Relaxed structures: Pbcn W2C(101) on Pm-3m CoAl(111)

2 cells of W2C(101) on 6 of CoAl(111), with [10-1] along [1-21]; the film is strained by −1.5% and −1.6% in the plane and +1.5% along its normal. The learned potential PET-MAD placed the film on the substrate, for up to three pairs of terminations. DFT then relaxed up to 6 Å on each side of the interface, with the rest of the substrate held and the rest of the film rigid, and the same atoms of each slab alone.

The interface (48 Al, 28 C, 48 Co and 56 W atoms), relaxed in r2SCAN+rVV10:
180
Lattice="0 6.899 0 -11.9494 0 0 0 0 38.4" pbc="T T F"
Al -7.967 -0.001 6.961
Al -3.984 -0.001 6.961
Al -0.001 -0.001 6.961
Al -9.959 3.449 6.961
Al -5.976 3.449 6.961
Al -1.992 3.449 6.961
Co -7.966 2.298 7.799
Co -3.983 2.298 7.799
Co 0 2.298 7.799
Co -9.958 5.748 7.799
Co -5.975 5.748 7.799
Co -1.992 5.748 7.799
Al -9.959 1.15 8.467
Al -5.976 1.15 8.467
Al -1.992 1.15 8.467
Al -7.967 4.6 8.467
Al -3.984 4.6 8.467
Al -0.001 4.6 8.467
Co -7.966 0.001 9.396
Co -3.983 0.001 9.396
Co 0 0.001 9.396
Co -9.958 3.45 9.396
Co -5.974 3.45 9.396
Co -1.991 3.45 9.396
Al -7.966 2.3 10.163
Al -3.983 2.3 10.163
Al 0 2.3 10.163
Al -9.958 5.75 10.163
Al -5.975 5.75 10.163
Al -1.992 5.75 10.163
Co -9.958 1.15 10.982
Co -5.975 1.15 10.982
Co -1.992 1.15 10.982
Co -7.966 4.599 10.982
Co -3.983 4.599 10.982
Co 0 4.599 10.982
Al -7.967 -0.001 11.788
Al -3.984 -0.001 11.788
Al -0.001 -0.001 11.788
Al -9.959 3.449 11.788
Al -5.976 3.449 11.788
Al -1.992 3.449 11.788
Co -7.966 2.3 12.592
Co -3.983 2.3 12.592
Co 0 2.3 12.592
Co -9.958 5.749 12.592
Co -5.975 5.749 12.592
Co -1.992 5.749 12.592
Al -9.958 1.15 13.405
Al -5.975 1.15 13.405
Al -1.992 1.15 13.405
Al -7.966 4.599 13.405
Al -3.983 4.599 13.405
Al 0 4.599 13.405
Co -5.974 3.45 14.205
Co -1.989 3.443 14.216
Co -9.958 3.45 14.225
Co -11.948 6.896 14.229
Co -7.967 6.897 14.23
Co -3.981 6.895 14.231
Al -7.97 2.289 15.036
Al -1.988 5.736 15.049
Al -9.962 5.755 15.048
Al -5.97 5.757 15.043
Al -11.932 2.294 15.054
Al -3.991 2.294 15.05
Co -1.99 1.138 15.77
Co -7.974 4.608 15.806
Co -9.952 1.145 15.869
Co -5.974 1.137 15.866
Co -11.943 4.591 15.86
Co -3.978 4.599 15.861
Al -5.973 3.444 16.569
Al -1.985 3.442 16.611
Al -7.963 0.01 16.707
Al -9.957 3.441 16.661
Al -11.937 6.882 16.692
Al -3.993 6.888 16.705
Co -11.914 2.275 17.542
Co -7.953 2.31 17.484
Co -4.017 2.312 17.546
Co -5.961 5.738 17.48
Co -1.984 5.722 17.509
Co -9.975 5.751 17.484
Al -1.996 1.106 18.032
Al -7.973 4.669 18.177
Al -9.905 1.098 18.35
Al -5.989 1.085 18.366
Al -3.965 4.633 18.402
Al 0.001 4.575 18.352
Co -2.036 3.45 18.918
Co -6.058 3.522 18.855
Co -9.781 3.525 19.036
Co -3.765 0.007 19.232
Co -0.157 6.888 19.181
Co -7.935 6.85 19.262
W -7.976 2.26 20.19
W -1.919 1.762 20.439
W -4.619 2.273 20.418
C -0.721 3.631 20.431
C -10.863 0.138 20.514
W -11.079 2.201 20.507
C -4.982 0.285 20.589
C -6.386 3.551 20.654
W -1.94 5.308 20.681
W -11.02 5 20.9
W -7.909 4.988 20.861
W -5.015 5.111 20.897
W -6.513 0.248 21.959
W -9.446 0.315 21.963
W -0.474 0.21 22.061
W -3.516 0.33 22.165
C -3.445 5.158 22.226
C -7.943 1.731 22.272
C -9.451 5.133 22.275
C -1.941 1.719 22.491
W -9.481 3.081 22.61
W -3.461 3.136 22.65
W -0.532 3.24 22.636
W -6.461 3.134 22.672
W -7.947 5.27 23.767
W -1.992 5.288 23.789
W -10.889 5.365 23.814
W -4.944 5.37 23.804
C -10.943 3.304 24.095
C -4.938 3.298 24.111
C -6.499 6.743 24.054
C -0.496 6.724 24.128
W -10.905 1.239 24.389
W -4.967 1.226 24.404
W -7.949 1.3 24.391
W -1.939 1.283 24.473
W -6.454 3.429 25.57
W -0.479 3.429 25.57
W -9.447 3.478 25.595
W -3.472 3.478 25.595
C -9.47 1.424 25.87
C -3.496 1.424 25.87
C -7.928 4.873 25.867
C -1.953 4.873 25.867
W -9.448 6.266 26.145
W -3.473 6.266 26.145
W -6.454 6.316 26.173
W -0.479 6.316 26.173
W -7.946 1.534 27.333
W -1.971 1.534 27.333
W -10.921 1.603 27.379
W -4.947 1.603 27.379
C -10.925 6.436 27.617
C -4.95 6.436 27.617
C -6.482 2.97 27.681
C -0.508 2.97 27.681
W -10.932 4.374 27.9
W -7.941 4.423 27.94
W -4.958 4.374 27.9
W -1.966 4.423 27.94
W -6.432 6.538 29.123
W -0.458 6.538 29.123
W -9.481 6.611 29.147
W -3.506 6.611 29.147
C -7.916 1.103 29.394
C -1.941 1.103 29.394
C -9.463 4.556 29.408
C -3.489 4.556 29.408
W -9.448 2.517 29.654
W -3.473 2.517 29.654
W -6.478 2.581 29.793
W -0.503 2.581 29.793
W -7.806 4.8 30.692
W -1.831 4.8 30.692
W -11.018 4.639 30.804
W -5.043 4.639 30.804
W -7.974 0.495 31.311
W -2 0.495 31.311
W -10.809 0.672 31.259
W -4.834 0.672 31.259
C -10.882 2.667 31.266
C -4.907 2.667 31.266
C -6.348 6.119 31.483
C -0.373 6.119 31.483

The strained slab of Pbcn W2C(101) alone (28 C and 56 W atoms), relaxed in r2SCAN+rVV10:
84
Lattice="0 6.899 0 -11.9494 0 0 0 0 25.6" pbc="T T F"
C -6.337 3.576 7.098
C -0.362 3.576 7.098
C -10.868 0.074 7.373
C -4.893 0.074 7.373
W -7.977 2.34 7.39
W -2.002 2.34 7.39
W -10.873 2.08 7.466
W -4.898 2.08 7.466
W -10.999 5.028 7.852
W -5.025 5.028 7.852
W -7.769 4.9 8.012
W -1.794 4.9 8.012
W -6.499 0.225 8.897
W -0.524 0.225 8.897
W -9.463 0.26 8.991
W -3.489 0.26 8.991
C -9.451 5.113 9.25
C -3.476 5.113 9.25
C -7.932 1.691 9.289
C -1.957 1.691 9.289
W -6.445 3.167 9.525
W -0.47 3.167 9.525
W -9.494 3.066 9.552
W -3.52 3.066 9.552
W -10.918 5.311 10.749
W -7.953 5.278 10.734
W -4.943 5.311 10.749
W -1.979 5.278 10.734
C -10.93 3.247 11.047
C -4.955 3.247 11.047
C -6.474 6.715 10.984
C -0.499 6.715 10.984
W -10.914 1.176 11.334
W -4.939 1.176 11.334
W -7.93 1.263 11.338
W -1.955 1.263 11.338
W -9.442 3.443 12.527
W -6.449 3.393 12.502
W -3.467 3.443 12.527
W -0.474 3.393 12.502
C -9.466 1.388 12.801
C -3.491 1.388 12.801
C -7.923 4.837 12.799
C -1.949 4.837 12.799
W -9.443 6.231 13.077
W -3.468 6.231 13.077
W -6.449 6.28 13.104
W -0.475 6.28 13.104
W -7.941 1.498 14.264
W -1.966 1.498 14.264
W -10.917 1.567 14.31
W -4.942 1.567 14.31
C -10.92 6.401 14.549
C -4.945 6.401 14.549
C -6.478 2.934 14.612
C -0.503 2.934 14.612
W -10.928 4.338 14.831
W -4.953 4.338 14.831
W -7.937 4.387 14.871
W -1.962 4.387 14.871
W -6.428 6.502 16.054
W -0.453 6.502 16.054
W -9.476 6.575 16.079
W -3.502 6.575 16.079
C -7.912 1.067 16.326
C -1.937 1.067 16.326
C -9.459 4.52 16.34
C -3.484 4.52 16.34
W -9.443 2.482 16.585
W -3.469 2.482 16.585
W -6.473 2.546 16.724
W -0.498 2.546 16.724
W -7.801 4.764 17.623
W -1.826 4.764 17.623
W -11.013 4.603 17.735
W -5.039 4.603 17.735
W -7.97 0.46 18.243
W -1.995 0.46 18.243
W -10.804 0.636 18.191
W -4.83 0.636 18.191
C -10.877 2.631 18.197
C -4.903 2.631 18.197
C -6.344 6.084 18.415
C -0.369 6.084 18.415

The interface (48 Al, 28 C, 48 Co and 56 W atoms), relaxed in r2SCAN+rVV10:
180
Lattice="0 6.899 0 -11.9494 0 0 0 0 38.4" pbc="T T F"
Al -7.967 -0.001 6.8
Al -3.984 -0.001 6.8
Al -0.001 -0.001 6.8
Al -9.959 3.449 6.8
Al -5.976 3.449 6.8
Al -1.992 3.449 6.8
Co -7.966 2.298 7.638
Co -3.983 2.298 7.638
Co 0 2.298 7.638
Co -9.958 5.748 7.638
Co -5.975 5.748 7.638
Co -1.992 5.748 7.638
Al -9.959 1.15 8.306
Al -5.976 1.15 8.306
Al -1.992 1.15 8.306
Al -7.967 4.6 8.306
Al -3.984 4.6 8.306
Al -0.001 4.6 8.306
Co -7.966 0.001 9.235
Co -3.983 0.001 9.235
Co 0 0.001 9.235
Co -9.958 3.45 9.235
Co -5.974 3.45 9.235
Co -1.991 3.45 9.235
Al -7.966 2.3 10.002
Al -3.983 2.3 10.002
Al 0 2.3 10.002
Al -9.958 5.75 10.002
Al -5.975 5.75 10.002
Al -1.992 5.75 10.002
Co -9.958 1.15 10.822
Co -5.975 1.15 10.822
Co -1.992 1.15 10.822
Co -7.966 4.599 10.822
Co -3.983 4.599 10.822
Co 0 4.599 10.822
Al -7.967 -0.001 11.627
Al -3.984 -0.001 11.627
Al -0.001 -0.001 11.627
Al -9.959 3.449 11.627
Al -5.976 3.449 11.627
Al -1.992 3.449 11.627
Co -7.966 2.3 12.431
Co -3.983 2.3 12.431
Co 0 2.3 12.431
Co -9.958 5.749 12.431
Co -5.975 5.749 12.431
Co -1.992 5.749 12.431
Al -9.958 1.15 13.244
Al -5.975 1.15 13.244
Al -1.992 1.15 13.244
Al -7.966 4.599 13.244
Al -3.983 4.599 13.244
Al 0 4.599 13.244
Co -3.986 6.894 14.037
Co -11.944 0 14.057
Co -7.967 0.005 14.069
Co -9.956 3.445 14.075
Co -5.976 3.443 14.074
Co -1.991 3.45 14.064
Al -7.968 2.313 14.91
Al -3.978 2.3 14.876
Al -0.002 2.306 14.886
Al -9.952 5.738 14.875
Al -5.986 5.734 14.872
Al -1.983 5.742 14.87
Co -9.959 1.151 15.675
Co -5.976 1.15 15.668
Co -1.986 1.158 15.662
Co -11.944 4.593 15.691
Co -7.966 4.592 15.735
Co -3.984 4.582 15.672
Al -3.977 6.889 16.395
Al -5.97 3.447 16.543
Al -9.962 3.452 16.548
Al -1.989 3.454 16.535
Al -7.965 6.89 16.495
Al -0.003 6.898 16.475
Co -3.946 2.269 17.327
Co -0.038 2.305 17.33
Co -9.963 5.727 17.322
Co -5.955 5.729 17.324
Co -1.992 5.766 17.274
Co -7.963 2.308 17.397
Al -10.009 1.202 18.074
Al -5.912 1.203 18.067
Al -1.985 1.196 18.114
Al -3.898 4.548 18.117
Al -0.12 4.61 18.179
Al -7.954 4.495 18.437
Co -3.867 6.837 18.694
Co -7.963 0.053 18.841
Co -0.094 0.014 18.859
Co -10.19 3.458 18.986
Co -5.772 3.46 19.01
Co -2.04 3.42 19.111
W -10.083 6.043 19.797
W -5.779 6.105 19.817
C -7.974 5.644 20.342
W -3.56 1.644 20.382
W -0.658 1.626 20.472
W -6.78 1.573 20.64
C -3.663 6.455 20.643
W -9.486 1.505 20.704
C -11.024 2.939 20.749
C -5.141 2.921 20.766
W -3.63 4.387 21.039
W -0.474 4.439 21.005
W -9.406 4.181 21.316
W -6.622 4.296 21.357
W -2.242 6.649 22.237
W -11.042 6.522 22.303
W -5.066 6.611 22.331
C -2.066 4.577 22.419
W -8.181 6.569 22.382
C -0.615 1.064 22.506
C -6.599 1.071 22.648
W -2.131 2.51 22.824
C -8.069 4.536 22.846
W -11.12 2.526 22.912
W -5.042 2.498 22.91
W -8.104 2.432 23.022
W -0.638 4.63 24.026
W -3.527 4.729 24.024
W -6.493 4.618 24.12
W -9.632 4.692 24.139
C -9.615 2.621 24.412
C -3.557 2.666 24.374
C -11.141 6.098 24.372
C -5.086 6.083 24.398
W -3.568 0.585 24.639
W -0.647 0.649 24.632
W -9.578 0.558 24.69
W -6.586 0.631 24.707
W -11.077 2.767 25.856
W -8.095 2.816 25.881
W -5.102 2.767 25.856
W -2.121 2.816 25.881
C -8.119 0.761 26.156
C -2.144 0.761 26.156
C -6.577 4.21 26.153
C -0.602 4.21 26.153
W -8.097 5.604 26.431
W -2.122 5.604 26.431
W -11.077 5.653 26.459
W -5.103 5.653 26.459
W -6.581 0.866 27.602
W -0.607 0.866 27.602
W -9.561 0.934 27.657
W -3.586 0.934 27.657
C -11.103 2.309 27.942
C -5.128 2.309 27.942
C -9.576 5.781 27.945
C -3.601 5.781 27.945
W -9.592 3.728 28.17
W -3.617 3.728 28.17
W -6.61 3.751 28.221
W -0.635 3.751 28.221
W -11.102 5.943 29.465
W -5.127 5.943 29.465
W -8.105 5.989 29.473
W -2.131 5.989 29.473
C -8.105 3.899 29.667
C -2.131 3.899 29.667
C -6.588 0.454 29.802
C -0.614 0.454 29.802
W -8.095 1.824 29.871
W -2.121 1.824 29.871
W -11.119 1.913 30.008
W -5.144 1.913 30.008
W -6.42 4.13 30.938
W -0.445 4.13 30.938
W -9.575 3.903 31.087
W -3.6 3.903 31.087
W -9.6 6.817 31.443
W -3.625 6.817 31.443
C -9.481 1.936 31.502
C -3.507 1.936 31.502
C -10.976 5.366 31.654
C -5.002 5.366 31.654

The strained slab of Pbcn W2C(101) alone (28 C and 56 W atoms), relaxed in r2SCAN+rVV10:
84
Lattice="0 6.899 0 -11.9494 0 0 0 0 25.6" pbc="T T F"
W -11.409 6.272 6.862
W -5.435 6.272 6.862
C -11.025 2.93 7.543
C -5.05 2.93 7.543
W -6.541 1.527 7.7
W -0.567 1.527 7.7
C -9.558 6.305 7.678
C -3.584 6.305 7.678
W -9.511 1.51 7.812
W -3.536 1.51 7.812
W -9.646 4.302 8.322
W -6.416 4.334 8.337
W -3.671 4.302 8.322
W -0.442 4.334 8.337
W -8.166 6.565 9.315
W -2.192 6.565 9.315
W -11.091 6.511 9.379
W -5.116 6.511 9.379
C -6.598 1.059 9.692
C -0.623 1.059 9.692
C -8.058 4.497 9.664
C -2.083 4.497 9.664
W -8.144 2.419 9.946
W -2.169 2.419 9.946
W -11.091 2.525 9.997
W -5.116 2.525 9.997
W -6.594 4.62 11.137
W -0.619 4.62 11.137
W -9.551 4.67 11.156
W -3.576 4.67 11.156
C -9.563 2.606 11.454
C -3.588 2.606 11.454
C -11.089 6.054 11.473
C -5.114 6.054 11.473
W -9.526 0.535 11.735
W -3.551 0.535 11.735
W -6.582 0.61 11.757
W -0.607 0.61 11.757
W -11.058 2.751 12.926
W -5.083 2.751 12.926
W -8.076 2.8 12.951
W -2.102 2.8 12.951
C -8.1 0.746 13.226
C -2.125 0.746 13.226
C -6.558 4.195 13.223
C -0.583 4.195 13.223
W -11.058 5.638 13.529
W -8.077 5.588 13.501
W -5.084 5.638 13.529
W -2.103 5.588 13.501
W -6.562 0.85 14.672
W -0.587 0.85 14.672
W -9.542 0.918 14.727
W -3.567 0.918 14.727
C -11.084 2.294 15.012
C -5.109 2.294 15.012
C -9.557 5.765 15.015
C -3.582 5.765 15.015
W -9.573 3.712 15.24
W -3.598 3.712 15.24
W -6.591 3.736 15.291
W -0.616 3.736 15.291
W -11.083 5.928 16.536
W -5.108 5.928 16.536
W -8.086 5.973 16.544
W -2.112 5.973 16.544
C -8.086 3.883 16.737
C -2.112 3.883 16.737
C -6.569 0.439 16.872
C -0.595 0.439 16.872
W -8.076 1.808 16.941
W -2.102 1.808 16.941
W -11.1 1.897 17.078
W -5.125 1.897 17.078
W -6.401 4.115 18.008
W -0.426 4.115 18.008
W -9.556 3.887 18.157
W -3.581 3.887 18.157
W -9.581 6.801 18.514
W -3.606 6.801 18.514
C -9.462 1.92 18.573
C -3.487 1.92 18.573
C -10.957 5.35 18.725
C -4.982 5.35 18.725

The interface (48 Al, 28 C, 48 Co and 56 W atoms), relaxed in r2SCAN+rVV10:
180
Lattice="0 6.899 0 -11.9494 0 0 0 0 38.4" pbc="T T F"
Al -7.967 -0.001 6.7
Al -3.984 -0.001 6.7
Al -0.001 -0.001 6.7
Al -9.959 3.449 6.7
Al -5.976 3.449 6.7
Al -1.992 3.449 6.7
Co -7.966 2.298 7.538
Co -3.983 2.298 7.538
Co 0 2.298 7.538
Co -9.958 5.748 7.538
Co -5.975 5.748 7.538
Co -1.992 5.748 7.538
Al -9.959 1.15 8.206
Al -5.976 1.15 8.206
Al -1.992 1.15 8.206
Al -7.967 4.6 8.206
Al -3.984 4.6 8.206
Al -0.001 4.6 8.206
Co -7.966 0.001 9.135
Co -3.983 0.001 9.135
Co 0 0.001 9.135
Co -9.958 3.45 9.135
Co -5.974 3.45 9.135
Co -1.991 3.45 9.135
Al -7.966 2.3 9.902
Al -3.983 2.3 9.902
Al 0 2.3 9.902
Al -9.958 5.75 9.902
Al -5.975 5.75 9.902
Al -1.992 5.75 9.902
Co -9.958 1.15 10.722
Co -5.975 1.15 10.722
Co -1.992 1.15 10.722
Co -7.966 4.599 10.722
Co -3.983 4.599 10.722
Co 0 4.599 10.722
Al -7.967 -0.001 11.527
Al -3.984 -0.001 11.527
Al -0.001 -0.001 11.527
Al -9.959 3.449 11.527
Al -5.976 3.449 11.527
Al -1.992 3.449 11.527
Co -7.966 2.3 12.331
Co -3.983 2.3 12.331
Co 0 2.3 12.331
Co -9.958 5.749 12.331
Co -5.975 5.749 12.331
Co -1.992 5.749 12.331
Al -9.958 1.15 13.144
Al -5.975 1.15 13.144
Al -1.992 1.15 13.144
Al -7.966 4.599 13.144
Al -3.983 4.599 13.144
Al 0 4.599 13.144
Co -5.972 3.451 13.927
Co -7.97 0 13.962
Co -9.965 3.448 13.966
Co -1.99 3.447 13.977
Co -3.975 6.896 13.967
Co -0.006 6.894 13.963
Al -7.974 2.289 14.77
Al -3.974 2.289 14.786
Al -0.006 2.29 14.788
Al -1.991 5.744 14.803
Al -9.971 5.752 14.784
Al -5.967 5.763 14.772
Co -7.981 4.615 15.511
Co -9.968 1.148 15.594
Co -5.967 1.143 15.588
Co -1.995 1.144 15.616
Co -3.968 4.598 15.583
Co -0.007 4.574 15.6
Al -5.97 3.445 16.262
Al -7.965 0.02 16.426
Al -3.978 0.006 16.422
Al -9.964 3.435 16.428
Al -1.999 3.425 16.446
Al -0.014 6.886 16.384
Co -7.949 2.325 17.166
Co -9.995 5.76 17.21
Co -5.962 5.754 17.182
Co -11.941 2.241 17.273
Co -4.014 2.291 17.279
Co -1.985 5.76 17.293
Al -7.987 4.654 17.836
Al -0.029 4.533 18.039
Al -3.946 4.604 18.049
Al -9.829 1.132 18.097
Al -6.072 1.103 18.152
Al -1.994 1.107 18.29
Co -6.072 3.56 18.529
Co -0.031 6.85 18.731
Co -2.07 3.336 18.836
Co -3.923 6.85 18.818
Co -9.774 3.567 18.894
Co -7.978 6.75 18.913
W -11.482 2.309 19.853
W -4.437 2.448 19.872
C -10.851 0.323 20.103
C -0.763 3.908 20.121
C -5.08 0.512 20.155
W -1.987 5.509 20.201
C -6.297 3.561 20.282
W -10.976 5.153 20.446
W -7.852 4.971 20.462
W -5.019 5.256 20.477
W -6.601 0.336 21.534
W -0.566 0.422 21.544
W -9.461 0.466 21.527
W -3.514 0.519 21.657
C -7.952 1.854 21.774
C -1.973 1.893 21.829
C -9.436 5.263 21.818
C -3.448 5.32 21.787
W -9.506 3.175 22.11
W -6.493 3.239 22.228
W -3.428 3.304 22.202
W -0.575 3.385 22.194
W -7.974 5.412 23.312
W -10.907 5.522 23.324
W -4.939 5.547 23.346
W -2.004 5.462 23.339
C -10.946 3.444 23.608
C -4.938 3.465 23.646
C -6.508 6.891 23.614
C -0.505 6.887 23.631
W -10.916 1.376 23.895
W -7.946 1.443 23.939
W -4.938 1.384 23.912
W -1.941 1.448 23.952
W -9.474 3.629 25.103
W -6.466 3.579 25.097
W -3.486 3.624 25.123
W -0.483 3.58 25.11
C -9.48 1.57 25.402
C -3.506 1.57 25.402
C -7.938 5.019 25.399
C -1.963 5.019 25.399
W -9.458 6.413 25.677
W -3.483 6.413 25.677
W -6.464 6.462 25.705
W -0.489 6.462 25.705
W -10.93 1.746 26.909
W -7.96 1.675 26.865
W -4.956 1.746 26.909
W -1.985 1.675 26.865
C -6.496 3.134 27.15
C -0.521 3.134 27.15
C -10.936 6.577 27.162
C -4.961 6.577 27.162
W -10.929 4.516 27.454
W -4.954 4.516 27.454
W -7.952 4.577 27.494
W -1.977 4.577 27.494
W -6.475 6.678 28.636
W -0.5 6.678 28.636
W -9.51 6.739 28.691
W -3.535 6.739 28.691
C -7.972 1.226 28.938
C -1.997 1.226 28.938
C -9.439 4.674 28.979
C -3.464 4.674 28.979
W -6.471 2.662 29.223
W -0.496 2.662 29.223
W -9.539 2.62 29.251
W -3.564 2.62 29.251
W -11.038 4.847 30.313
W -7.81 4.839 30.35
W -5.063 4.847 30.313
W -1.835 4.839 30.35
W -10.839 0.767 30.841
W -4.865 0.767 30.841
W -7.927 0.784 30.927
W -1.953 0.784 30.927
C -10.887 2.846 30.88
C -4.913 2.846 30.88
C -6.434 6.29 30.938
C -0.459 6.29 30.938
W -6.727 2.916 31.757
W -0.753 2.916 31.757

The strained slab of Pbcn W2C(101) alone (28 C and 56 W atoms), relaxed in r2SCAN+rVV10:
84
Lattice="0 6.899 0 -11.9494 0 0 0 0 25.6" pbc="T T F"
C -6.401 3.828 6.845
C -0.426 3.828 6.845
C -10.903 0.36 7.064
C -4.928 0.36 7.064
W -10.996 2.374 7.107
W -5.021 2.374 7.107
W -10.961 5.256 7.487
W -4.987 5.256 7.487
W -7.838 5.07 7.578
W -1.864 5.07 7.578
W -6.536 0.378 8.541
W -0.561 0.378 8.541
W -9.457 0.454 8.595
W -3.482 0.454 8.595
C -7.953 1.831 8.768
C -1.978 1.831 8.768
C -9.473 5.275 8.867
C -3.498 5.275 8.866
W -6.493 3.249 9.028
W -0.519 3.249 9.028
W -9.461 3.2 9.071
W -3.487 3.2 9.071
W -8 5.443 10.322
W -2.025 5.443 10.322
W -10.943 5.46 10.327
W -4.968 5.46 10.327
C -10.948 3.391 10.562
C -4.973 3.391 10.562
C -6.49 6.868 10.587
C -0.515 6.868 10.587
W -10.904 1.344 10.864
W -4.929 1.344 10.864
W -7.937 1.415 10.927
W -1.962 1.415 10.927
W -6.489 3.536 12.052
W -0.514 3.536 12.052
W -9.491 3.608 12.093
W -3.516 3.608 12.093
C -9.488 1.547 12.377
C -3.513 1.547 12.377
C -7.946 4.996 12.374
C -1.971 4.996 12.374
W -9.466 6.389 12.652
W -6.472 6.439 12.68
W -3.491 6.389 12.652
W -0.497 6.439 12.68
W -7.967 1.651 13.84
W -1.993 1.651 13.84
W -10.938 1.722 13.884
W -4.963 1.722 13.884
C -6.504 3.11 14.125
C -0.529 3.11 14.125
C -10.943 6.554 14.137
C -4.969 6.554 14.137
W -10.937 4.492 14.429
W -4.962 4.492 14.429
W -7.959 4.553 14.469
W -1.985 4.553 14.469
W -6.482 6.655 15.611
W -0.508 6.655 15.611
W -9.517 6.715 15.665
W -3.543 6.715 15.665
C -7.98 1.203 15.912
C -2.005 1.203 15.912
C -9.447 4.65 15.953
C -3.472 4.65 15.953
W -9.546 2.597 16.226
W -6.479 2.638 16.197
W -3.572 2.597 16.226
W -0.504 2.638 16.197
W -11.046 4.824 17.288
W -7.817 4.816 17.324
W -5.071 4.824 17.288
W -1.843 4.816 17.324
W -10.847 0.744 17.815
W -4.873 0.744 17.815
W -7.935 0.761 17.901
W -1.96 0.761 17.901
C -10.895 2.823 17.855
C -4.92 2.823 17.855
C -6.442 6.267 17.912
C -0.467 6.267 17.912
W -6.735 2.892 18.731
W -0.76 2.892 18.731
